Relaxed structures: Sb4Te2S

One point defect at a time was put into Sb4Te2S: S vacancy; Sb-on-S antisite; Sb-on-Te antisite. The perfect cell has 28 atoms. Its lattice was held, and the atoms relaxed.

A neutral S vacancy in Sb4Te2S (R-3m), 28-atom cell, relaxed in r2SCAN+D3(BJ):
{"group": "R-3m", "cell": {"a": 8.384, "c": 41.864}, "sites": [["S", "9e", 0, 0.5, 0], ["Sb", "6c", 0, 0, 0.1488], ["Sb", "6c", 0, 0, 0.295], ["Sb", "18h", 0.0018, 0.5009, 0.1477], ["Sb", "18h", 0.0079, 0.5039, 0.7042], ["Te", "6c", 0, 0, 0.411], ["Te", "18h", 0.0019, 0.501, 0.5874]]}

A neutral S vacancy in Sb4Te2S (R-3m), 28-atom cell, relaxed in rVV10:
{"group": "R-3m", "cell": {"a": 8.597, "c": 41.538}, "sites": [["S", "9e", 0, 0.5, 0], ["Sb", "6c", 0, 0, 0.1483], ["Sb", "6c", 0, 0, 0.2935], ["Sb", "18h", 0.0014, 0.5007, 0.1473], ["Sb", "18h", 0.0064, 0.5032, 0.7056], ["Te", "6c", 0, 0, 0.4137], ["Te", "18h", 0.002, 0.501, 0.5851]]}

A neutral Sb-on-S antisite in Sb4Te2S (R-3m), 28-atom cell, relaxed in r2SCAN+D3(BJ):
{"group": "R-3m", "cell": {"a": 8.384, "c": 41.864}, "sites": [["S", "9e", 0, 0.5, 0], ["Sb", "3a", 0, 0, 0], ["Sb", "6c", 0, 0, 0.1477], ["Sb", "6c", 0, 0, 0.2947], ["Sb", "18h", 0.0005, 0.5003, 0.148], ["Sb", "18h", 0.0073, 0.5037, 0.2919], ["Te", "6c", 0, 0, 0.4209], ["Te", "18h", 0.0024, 0.5012, 0.4144]]}

A neutral Sb-on-S antisite in Sb4Te2S (R-3m), 28-atom cell, relaxed in rVV10:
{"group": "R-3m", "cell": {"a": 8.597, "c": 41.538}, "sites": [["S", "9e", 0, 0.5, 0], ["Sb", "3a", 0, 0, 0], ["Sb", "6c", 0, 0, 0.1473], ["Sb", "6c", 0, 0, 0.2932], ["Sb", "18h", 0.0002, 0.5001, 0.8524], ["Sb", "18h", 0.0066, 0.5033, 0.291], ["Te", "6c", 0, 0, 0.4221], ["Te", "18h", 0.002, 0.501, 0.4165]]}

A neutral Sb-on-Te antisite in Sb4Te2S (R-3m), 28-atom cell, relaxed in r2SCAN+D3(BJ):
{"group": "R3m", "cell": {"a": 8.384, "c": 41.864}, "sites": [["S", "3a", 0, 0, 0.496], ["S", "9b", 0.1699, 0.3399, 0.8334], ["Sb", "3a", 0, 0, 0.204], ["Sb", "3a", 0, 0, 0.3508], ["Sb", "3a", 0, 0, 0.6477], ["Sb", "3a", 0, 0, 0.7928], ["Sb", "3a", 0, 0, 0.9163], ["Sb", "9b", 0.0022, 0.5011, 0.6474], ["Sb", "9b", 0.167, 0.334, 0.6851], ["Sb", "9b", 0.1683, 0.3366, 0.128], ["Sb", "9b", 0.1711, 0.3421, 0.5419], ["Te", "3a", 0, 0, 0.0856], ["Te", "9b", 0.0013, 0.5006, 0.9141], ["Te", "9b", 0.167, 0.334, 0.4191]]}

A neutral Sb-on-Te antisite in Sb4Te2S (R-3m), 28-atom cell, relaxed in rVV10:
{"group": "R3m", "cell": {"a": 8.597, "c": 41.538}, "sites": [["S", "3a", 0, 0, 0.5041], ["S", "9b", 0.0063, 0.5032, 0.5002], ["Sb", "3a", 0, 0, 0.0821], ["Sb", "3a", 0, 0, 0.2085], ["Sb", "3a", 0, 0, 0.3523], ["Sb", "3a", 0, 0, 0.6484], ["Sb", "3a", 0, 0, 0.7946], ["Sb", "9b", 0.0009, 0.5004, 0.6476], ["Sb", "9b", 0.0035, 0.5018, 0.2064], ["Sb", "9b", 0.0088, 0.5044, 0.7907], ["Sb", "9b", 0.1676, 0.3351, 0.686], ["Te", "3a", 0, 0, 0.9164], ["Te", "9b", 0.0001, 0.5001, 0.9163], ["Te", "9b", 0.1669, 0.3338, 0.4175]]}
